Relaxed structures: Im-3 IrAs3(100) on I-42m Cu2CdGeTe4(001)

1 cell of IrAs3(100) on 2 of Cu2CdGeTe4(001), with [010] along [110]; the film is strained by +2.5% and +2.5% in the plane and −1.0% along its normal. The learned potential PET-MAD placed the film on the substrate, for up to three pairs of terminations. DFT then relaxed up to 6 Å on each side of the interface, with the rest of the substrate held and the rest of the film rigid, and the same atoms of each slab alone.

The interface (72 As, 8 Cd, 16 Cu, 8 Ge, 24 Ir and 32 Te atoms), relaxed in r2SCAN+rVV10:
160
Lattice="6.1527 6.1527 0 -6.1527 6.1527 0 0 0 61.44" pbc="T T F"
Cu -3.073 6.184 6.643
Cu 3.08 6.184 6.643
Te -1.225 1.585 6.683
Te 1.264 4.595 6.685
Te -1.225 7.737 6.683
Te 1.264 10.747 6.685
Cd -3.078 9.22 8.258
Cd 3.074 9.22 8.258
Ge -0.003 6.15 8.374
Ge 6.15 6.15 8.374
Te -1.479 4.692 9.981
Te 4.674 4.692 9.981
Te -4.682 7.609 9.984
Te 1.471 7.609 9.984
Cu 0 3.076 11.316
Cu -3.076 6.153 11.316
Cu 3.076 6.153 11.316
Cu 0 9.229 11.316
Te -1.626 1.626 12.656
Te -4.527 4.527 12.656
Te 1.626 4.527 12.656
Te -1.626 7.779 12.656
Cd 0 0 14.3
Ge -3.076 3.076 14.3
Ge 3.076 3.076 14.3
Cd 0 6.153 14.3
Te 1.626 1.626 15.944
Te -1.626 4.527 15.944
Te 4.527 4.527 15.944
Te 1.626 7.779 15.944
Cu 0 3.076 17.285
Cu -3.076 6.153 17.285
Cu 3.076 6.153 17.285
Cu 0 9.229 17.285
Te -1.45 1.45 18.625
Te -4.702 4.702 18.625
Te 1.45 4.702 18.625
Te -1.45 7.603 18.625
Ge 0 0 20.269
Cd -3.076 3.076 20.269
Cd 3.076 3.076 20.269
Ge 0 6.153 20.269
Te 1.45 1.45 21.913
Te -1.45 4.702 21.913
Te 4.702 4.702 21.913
Te 1.45 7.603 21.913
Cu 0 3.076 23.254
Cu -3.076 6.153 23.254
Cu 3.076 6.153 23.254
Cu 0 9.229 23.254
Te 4.565 7.729 24.501
Te 1.512 4.611 24.63
Te 1.649 10.636 24.575
Te -1.528 7.739 24.716
Ge 2.707 8.713 26.062
Ge 2.954 3.033 26.194
Cd -0.233 12.047 26.174
Cd 0.748 6.827 26.405
Te -1.751 3.847 27.686
Te -4.377 7.229 27.721
Te 3.858 4.825 27.841
Cu 0.361 2.846 28.863
Te 0.698 7.674 29.333
Cu -0.88 9.674 29.504
As 0.893 11.372 29.582
As -3.469 3.485 29.692
As -0.109 4.119 30.846
As 1.683 2.387 30.929
As 3.079 5.515 31.338
As 4.692 7.141 31.328
Ir -5.319 6.336 31.729
Ir 0.803 6.326 31.699
Ir -2.323 9.421 31.747
Ir -2.286 3.255 31.765
As -3.156 5.458 32.525
As -1.402 7.235 32.452
As -0.124 10.297 32.479
As 1.699 8.476 32.566
As 0.747 1.462 33.833
As -1.01 3.236 33.836
As 2.576 3.303 33.82
As 0.808 5.092 33.8
As 1.71 8.486 35.039
As -0.152 10.351 35.002
As -3.179 5.456 35.114
As -1.398 7.234 35.086
Ir -2.294 3.266 35.903
Ir -5.369 6.341 35.902
Ir 0.784 6.342 35.901
Ir -2.295 9.418 35.901
As 2.971 5.446 36.703
As 4.746 7.238 36.703
As 1.718 2.329 36.767
As -0.15 4.199 36.765
As 0.747 7.609 38.004
As -1.034 9.362 38.004
As 2.595 9.473 38.004
As 0.816 11.229 38.004
As 1.716 2.331 39.241
As -0.153 4.201 39.241
As 2.972 5.449 39.305
As 4.75 7.237 39.305
Ir -2.295 3.265 40.105
Ir -5.369 6.342 40.104
Ir 0.784 6.341 40.106
Ir -2.294 9.419 40.106
As -3.182 5.446 40.907
As -1.406 7.238 40.906
As 1.718 8.482 40.97
As -0.15 10.351 40.969
As 0.747 1.456 42.208
As -1.034 3.209 42.208
As 2.594 3.32 42.208
As 0.816 5.077 42.207
As 1.716 8.484 43.444
As -0.153 10.354 43.444
As -3.181 5.449 43.508
As -1.402 7.237 43.509
Ir -2.294 3.266 44.31
Ir -5.369 6.341 44.309
Ir 0.784 6.342 44.308
Ir -2.295 9.418 44.308
As 2.971 5.446 45.11
As 4.746 7.238 45.11
As 1.718 2.329 45.174
As -0.15 4.199 45.172
As 0.747 7.609 46.411
As -1.034 9.362 46.411
As 2.595 9.473 46.411
As 0.816 11.229 46.411
As 1.716 2.331 47.648
As -0.153 4.201 47.648
As 2.972 5.449 47.712
As 4.75 7.237 47.712
Ir -2.295 3.265 48.511
Ir -5.369 6.342 48.511
Ir 0.784 6.341 48.513
Ir -2.294 9.419 48.513
As -3.182 5.446 49.314
As -1.406 7.238 49.313
As 1.706 8.486 49.413
As -0.145 10.341 49.411
As 0.768 1.474 50.564
As -1.008 3.25 50.565
As 2.587 3.305 50.581
As 0.82 5.073 50.58
As -3.183 5.452 51.923
As -1.411 7.226 51.912
As 1.697 8.511 51.921
As -0.121 10.333 51.922
Ir -2.218 3.245 52.572
Ir -5.39 6.418 52.574
Ir 0.775 6.309 52.692
Ir -2.329 9.414 52.693
As 3.03 5.517 53.051
As 4.681 7.166 53.079
As 1.623 2.391 53.435
As -0.095 4.107 53.441
As 0.495 7.566 54.835
As -1.066 9.168 54.844

The strained slab of Im-3 IrAs3(100) alone (72 As and 24 Ir atoms), relaxed in r2SCAN+rVV10:
96
Lattice="6.1527 6.1527 0 -6.1527 6.1527 0 0 0 38.4" pbc="T T F"
As 2.541 9.551 6.603
As 0.947 11.141 6.603
As 1.607 2.36 7.972
As -0.091 4.059 7.965
As 2.997 5.445 8.217
As 4.641 7.09 8.416
Ir -2.31 3.189 8.72
Ir -5.412 6.293 8.72
Ir 0.765 6.206 8.81
Ir -2.395 9.366 8.811
As -3.209 5.392 9.483
As -1.446 7.154 9.473
As 1.659 8.45 9.476
As -0.152 10.261 9.476
As 0.734 1.421 10.815
As -1.03 3.184 10.814
As 2.569 3.242 10.83
As 0.792 5.019 10.829
As 1.698 8.449 11.985
As -0.153 10.3 11.985
As -3.202 5.401 12.084
As -1.422 7.179 12.077
Ir -2.306 3.221 12.895
Ir -5.381 6.295 12.894
Ir 0.772 6.296 12.892
Ir -2.307 9.372 12.893
As 2.958 5.401 13.695
As 4.734 7.192 13.694
As 1.705 2.284 13.758
As -0.162 4.153 13.757
As 0.735 7.563 14.996
As -1.047 9.317 14.996
As 2.582 9.427 14.996
As 0.804 11.184 14.996
As 1.704 2.286 16.233
As -0.165 4.155 16.233
As 2.959 5.404 16.297
As 4.738 7.191 16.297
Ir -2.307 3.219 17.096
Ir -5.381 6.296 17.096
Ir 0.771 6.295 17.097
Ir -2.306 9.373 17.098
As -3.194 5.401 17.898
As -1.419 7.192 17.898
As 1.705 8.437 17.962
As -0.162 10.306 17.96
As 0.735 1.41 19.199
As -1.047 3.164 19.199
As 2.582 3.274 19.2
As 0.804 5.031 19.199
As 1.704 8.438 20.436
As -0.165 10.308 20.436
As -3.193 5.404 20.5
As -1.415 7.191 20.5
Ir -2.306 3.221 21.302
Ir -5.381 6.295 21.301
Ir 0.772 6.296 21.299
Ir -2.307 9.372 21.3
As 2.958 5.401 22.102
As 4.734 7.192 22.101
As 1.705 2.284 22.165
As -0.162 4.153 22.164
As 0.735 7.563 23.403
As -1.047 9.317 23.403
As 2.582 9.427 23.403
As 0.804 11.184 23.403
As 1.704 2.286 24.64
As -0.165 4.155 24.64
As 2.959 5.404 24.704
As 4.738 7.191 24.704
Ir -2.307 3.219 25.503
Ir -5.381 6.296 25.503
Ir 0.771 6.295 25.504
Ir -2.306 9.373 25.505
As -3.194 5.401 26.305
As -1.419 7.192 26.305
As 1.693 8.441 26.405
As -0.158 10.296 26.402
As 0.756 1.428 27.556
As -1.021 3.204 27.557
As 2.575 3.259 27.573
As 0.807 5.027 27.572
As -3.195 5.407 28.915
As -1.423 7.181 28.904
As 1.684 8.466 28.913
As -0.134 10.287 28.913
Ir -2.231 3.2 29.564
Ir -5.402 6.372 29.566
Ir 0.763 6.264 29.684
Ir -2.341 9.369 29.684
As 3.018 5.472 30.042
As 4.668 7.12 30.07
As 1.61 2.346 30.427
As -0.108 4.062 30.433
As 0.483 7.521 31.827
As -1.079 9.123 31.835
